Relaxed structures from a DFT study of interstitial Se inside the layer in free-standing monolayer WSSe (Janus 2H)

They can include metastable forms and reference structures, such as a clean host or a free molecule. Learned potentials proposed many of the starting structures, and made any amorphous part.

A slab (S36Se37W36, charge -1, net moment 1 μB), relaxed in rev-vdW-DF2:
109
Lattice="19.4273 0 0 -9.7137 16.8245 0 0 0 19" pbc="T T F"
Se 6.457 1.891 7.548
Se 14.544 4.803 7.499
Se -3.225 7.507 7.512
Se 0.017 7.466 7.535
Se 9.686 7.483 7.548
Se 12.926 7.515 7.508
Se -4.851 10.285 7.489
Se -1.61 10.277 7.487
Se 1.637 10.273 7.535
Se 11.332 10.277 7.528
Se -6.447 13.069 7.519
Se -3.238 13.079 7.488
Se -0.019 13.061 7.512
Se 8.425 15.699 7.468
Se 1.493 15.848 7.499
Se -4.854 15.893 7.528
Se -1.664 15.893 7.508
Se 3.198 1.875 7.601
Se 9.714 1.888 7.561
Se 1.599 4.623 7.607
Se -1.623 4.68 7.588
Se 4.841 4.675 7.57
Se 8.081 4.682 7.558
Se 11.317 4.664 7.561
Se 3.25 7.471 7.558
Se 6.467 7.49 7.57
Se 4.891 10.325 7.607
Se 8.07 10.313 7.601
Se 3.23 13.086 7.588
Se 12.968 1.86 7.674
Se 9.759 13.038 7.651
Se -8.031 15.874 7.651
Se -0.087 1.785 7.767
Se 16.146 1.94 7.797
Se 6.505 13.204 7.768
Se 4.774 15.893 7.797
W -4.857 8.442 9.217
W -1.612 8.44 9.226
W 11.332 8.423 9.244
W -6.442 11.199 9.233
W -3.229 11.211 9.204
W -0.021 11.196 9.226
W -4.825 14 9.232
W -1.645 14.005 9.217
W -3.248 16.82 9.244
W 4.851 2.807 9.286
W 8.081 2.807 9.268
W 11.32 2.811 9.293
W 14.551 3.151 9.349
W -0.008 5.64 9.29
W 3.229 5.611 9.287
W 6.466 5.614 9.278
W 9.704 5.618 9.268
W -3.255 5.701 9.274
W 12.927 5.692 9.253
W 1.62 8.412 9.255
W 4.85 8.419 9.287
W 8.089 8.416 9.287
W 9.762 11.138 9.308
W 3.206 11.207 9.29
W -7.973 13.95 9.312
W 1.53 13.989 9.274
W 2.927 16.669 9.349
W -6.384 16.822 9.308
W -0.085 16.804 9.253
W 1.617 2.783 9.364
W -1.643 2.964 9.432
W 6.494 11.229 9.364
W 4.706 13.961 9.432
W 8.305 13.992 9.488
W -9.584 16.658 9.487
W 15.12 0.618 9.745
Se 7.407 16.286 9.832
S 12.999 1.843 10.813
S 6.476 1.86 10.805
S 9.687 1.861 10.809
S 1.612 4.696 10.845
S 4.854 4.68 10.823
S 8.088 4.677 10.81
S 11.327 4.701 10.809
S -0.006 7.523 10.798
S 3.225 7.485 10.818
S 6.469 7.477 10.823
S 9.722 7.482 10.805
S 12.948 7.545 10.786
S -3.236 7.569 10.786
S 11.404 10.241 10.814
S -4.825 10.284 10.767
S -1.632 10.289 10.77
S 1.577 10.264 10.798
S 4.834 10.276 10.846
S -6.361 13.02 10.82
S -0.079 13.038 10.786
S -3.224 13.057 10.767
S -4.786 15.849 10.813
S -1.679 15.859 10.786
S -0.018 1.853 10.911
S 3.275 1.866 10.865
S -1.626 4.854 10.886
S 14.521 4.941 10.895
S 8.116 10.251 10.865
S 9.918 12.918 10.894
S 3.078 13.001 10.886
S 6.481 13.11 10.911
S -7.847 15.797 10.894
S 1.362 15.799 10.894
S 16.133 2.328 11.096
S 4.431 15.71 11.096
S 8.861 15.449 11.532

A slab (S36Se37W36, charge -2), relaxed in rev-vdW-DF2:
109
Lattice="19.4273 0 0 -9.7137 16.8245 0 0 0 19" pbc="T T F"
Se 14.55 4.779 7.533
Se -3.218 7.491 7.533
Se 12.937 7.503 7.517
Se -4.837 10.274 7.494
Se -1.598 10.27 7.504
Se 11.344 10.269 7.525
Se -6.432 13.061 7.515
Se -3.222 13.072 7.494
Se -0.002 13.062 7.533
Se 8.459 15.68 7.45
Se -4.84 15.887 7.525
Se -1.649 15.89 7.517
Se 1.517 15.855 7.533
Se 3.194 1.876 7.612
Se 6.458 1.889 7.554
Se 9.72 1.886 7.573
Se 1.592 4.622 7.63
Se -1.62 4.672 7.618
Se 4.837 4.676 7.584
Se 8.08 4.682 7.567
Se 11.321 4.66 7.573
Se 0.02 7.46 7.56
Se 3.249 7.471 7.582
Se 6.463 7.493 7.584
Se 9.688 7.483 7.554
Se 1.644 10.274 7.56
Se 4.888 10.331 7.63
Se 8.068 10.316 7.612
Se 9.771 13.027 7.65
Se 3.239 13.088 7.618
Se -8.015 15.869 7.65
Se 12.969 1.859 7.71
Se -0.093 1.773 7.787
Se 16.15 1.93 7.829
Se 6.513 13.214 7.787
Se 4.785 15.894 7.829
W -4.85 8.438 9.228
W -1.609 8.437 9.247
W 11.341 8.42 9.247
W -6.43 11.191 9.232
W -3.221 11.207 9.213
W -0.016 11.196 9.247
W -4.812 13.994 9.232
W -1.638 14.002 9.228
W -3.241 16.814 9.247
W 4.852 2.804 9.294
W 8.08 2.806 9.275
W 11.312 2.816 9.32
W -0.011 5.638 9.318
W 3.228 5.607 9.307
W 6.466 5.614 9.289
W 9.705 5.62 9.275
W -3.255 5.692 9.302
W 12.931 5.691 9.27
W 1.62 8.412 9.279
W 4.853 8.422 9.307
W 8.092 8.416 9.295
W 9.778 11.127 9.307
W 3.207 11.211 9.318
W -7.957 13.941 9.307
W 1.538 13.993 9.301
W -6.367 16.813 9.307
W -0.082 16.801 9.27
W 1.611 2.776 9.379
W 14.542 3.129 9.394
W 6.496 11.237 9.379
W 2.942 16.687 9.394
W -1.658 2.954 9.455
W 4.708 13.979 9.455
W 8.326 13.987 9.49
W -9.569 16.641 9.489
W 15.189 0.578 9.788
Se 7.43 16.273 9.889
S 6.476 1.854 10.809
S 9.674 1.86 10.825
S 12.951 1.87 10.843
S 4.857 4.675 10.835
S 8.09 4.676 10.815
S 11.321 4.712 10.825
S -0.006 7.522 10.822
S 3.229 7.483 10.838
S 6.475 7.477 10.835
S 9.727 7.484 10.809
S 12.952 7.547 10.796
S -3.236 7.567 10.805
S 11.416 10.236 10.815
S -4.82 10.282 10.774
S -1.631 10.289 10.787
S 1.577 10.264 10.822
S -6.349 13.012 10.818
S -0.076 13.04 10.804
S -3.22 13.054 10.774
S -4.776 15.84 10.815
S -1.679 15.855 10.796
S -0.021 1.827 10.92
S 3.277 1.857 10.869
S 1.612 4.687 10.867
S -1.629 4.844 10.916
S 14.513 4.944 10.917
S 4.842 10.281 10.866
S 8.125 10.254 10.869
S 9.939 12.904 10.889
S 3.085 13.009 10.916
S 6.503 13.125 10.92
S -7.825 15.785 10.889
S 1.356 15.805 10.917
S 16.1 2.336 11.136
S 4.408 15.734 11.136
S 8.928 15.408 11.55
